Relaxed surfaces of In5Te2Zr2 (I4/mmm)

Miller indices refer to the conventional cell with roughly a = 4.2 Å, c = 25.4 Å. A slab's termination, or an adsorbate's site, needn't be the most stable one. Unless it was free, the lattice is the bulk crystal's, which may come from another functional.

A (001) slab (In5Te2Zr2), relaxed in RPBE:
9
Lattice="4.2451 0 0 0 4.2451 0 0 0 26.0909" pbc="T T F"
Te 0 0 7.438
Zr 2.123 2.123 8.502
In 2.123 0 10.746
In 0 2.123 10.746
In 0 0 13.045
In 2.123 0 15.344
In 0 2.123 15.344
Zr 2.123 2.123 17.589
Te 0 0 18.653

A (001) slab with H added as an adsorbate (HIn10Te4Zr4), relaxed in RPBE with the first 10 atoms held:
19
Lattice="4.2451 4.2451 0 -4.2451 4.2451 0 0 0 26.0909" pbc="T T F"
Te 0 0 6.188
Te 0 4.245 6.188
Zr -2.123 2.123 7.252
Zr 2.123 2.123 7.252
In 0 2.123 9.496
In -2.123 4.245 9.496
In 2.123 4.245 9.496
In 0 6.368 9.496
In 0 0 11.795
In 0 4.245 11.795
In 0 2.123 13.889
In -2.123 4.245 14.194
In 2.123 4.245 14.194
In 0 6.368 14.301
H 0 2.123 16.026
Zr -1.896 2.123 16.467
Zr 1.896 2.123 16.467
Te 0 4.41 17.616
Te 0 8.325 17.616

A (001) slab with H added as an adsorbate (HIn10Te4Zr4), relaxed in RPBE with the first 10 atoms held:
19
Lattice="4.2451 4.2451 0 -4.2451 4.2451 0 0 0 26.0909" pbc="T T F"
Te 0 0 6.188
Te 0 4.245 6.188
Zr -2.123 2.123 7.252
Zr 2.123 2.123 7.252
In 0 2.123 9.496
In -2.123 4.245 9.496
In 2.123 4.245 9.496
In 0 6.368 9.496
In 0 0 11.795
In 0 4.245 11.795
In -0.003 2.121 14.1
In -2.123 4.24 14.099
In 2.123 4.245 14.101
In 0.003 6.366 14.1
Zr -2.123 6.363 16.433
Zr 2.123 6.363 16.378
Te 0 4.24 17.404
Te 0 8.485 17.404
H -2.123 6.362 18.288

A (001) slab with CO added as an adsorbate (CIn10OTe4Zr4), relaxed in RPBE with the first 10 atoms held:
20
Lattice="4.2451 4.2451 0 -4.2451 4.2451 0 0 0 26.0909" pbc="T T F"
Te 0 0 6.188
Te 0 4.245 6.188
Zr -2.123 2.123 7.252
Zr 2.123 2.123 7.252
In 0 2.123 9.496
In -2.123 4.245 9.496
In 2.123 4.245 9.496
In 0 6.368 9.496
In 0 0 11.795
In 0 4.245 11.795
In -0.005 2.124 14.091
In -2.122 4.242 14.09
In 2.122 4.252 14.091
In 0.005 6.369 14.09
Zr 2.123 2.126 16.348
Zr -2.122 2.126 16.361
Te 0.002 0.005 17.405
Te 0 4.249 17.405
C 2.125 2.129 18.622
O 2.125 2.131 19.775
